Relaxed point defects in AgGaCd2S2Te2 (Fmm2)

Each is one defect in a periodic cell, named by the atoms that it adds and removes. Nearby atoms may have rearranged, and its site needn't be the most stable one. Unless it was free, the lattice is the bulk crystal's, which may come from another functional.

One Cd vacancy (Ag8Cd15Ga8S16Te16), relaxed in r2SCAN+rVV10:
63
Lattice="-8.6462 8.7065 0 -8.6462 -8.7065 0 25.9387 0 11.6606" pbc="T T T"
Ag -4.599 -4.428 0.057
Ag -17.016 0.074 0.057
S -10.588 -4.268 1.048
S -11.027 -0.085 1.048
S -2.013 -4.322 1.087
S -6.251 0.038 1.089
S -2.31 -0.031 1.087
S -6.718 4.315 1.089
S -6.833 -4.382 1.213
S 2.51 0.028 1.213
Cd -2.151 -6.59 2.172
Cd -2.173 2.236 2.172
Cd -6.528 -2.172 2.326
Cd 2.205 -2.181 2.326
Cd -2.162 -2.177 2.527
Cd -6.485 2.177 2.493
Cd -2.162 6.53 2.531
Te 0.73 2.126 4.016
Te 3.593 2.227 4.016
Te -0.149 -6.577 4.149
Te -4.174 2.224 4.149
Te -4.4 -2.277 4.185
Te 4.291 -2.196 4.228
Te 0.077 -2.077 4.185
Te 0.032 6.549 4.228
Ga 4.385 -4.344 5.653
Ga 8.584 -0.01 5.653
Ga 0.24 0.074 5.655
Ag 4.337 0.187 5.736
Ag -0.014 4.166 5.736
Ga 4.083 4.279 5.655
Ag 0.062 -4.331 5.764
Ag -4.385 -0.023 5.764
S -1.82 0.089 6.747
S 6.143 4.265 6.747
S 2.429 -4.398 6.899
S 6.334 -4.37 6.904
S 6.636 0.016 6.904
S 10.54 0.045 6.899
S 10.912 -4.332 7.039
S 2.058 -0.022 7.039
Cd 15.131 -2.177 7.972
Cd 15.134 2.136 8.238
Cd 6.481 2.217 8.238
Cd 6.485 -2.177 8.255
Cd 10.753 -2.101 8.3
Cd 10.808 2.177 8.306
Cd 10.863 6.455 8.3
Cd 10.808 -6.53 8.362
Te 17.223 -2.23 9.878
Te 13.039 -2.124 9.878
Te 12.994 2.101 10.027
Te 8.622 2.252 10.027
Te 13.008 -6.573 10.062
Te 8.613 -2.165 10.082
Te 17.253 2.22 10.062
Te 13.003 6.519 10.082
Ga 17.35 -4.283 11.475
Ga 12.912 -0.07 11.475
Ga 21.65 -0.016 11.507
Ga 17.258 4.369 11.507
Ag 12.934 -4.273 11.616
Ag 17.327 -0.08 11.616
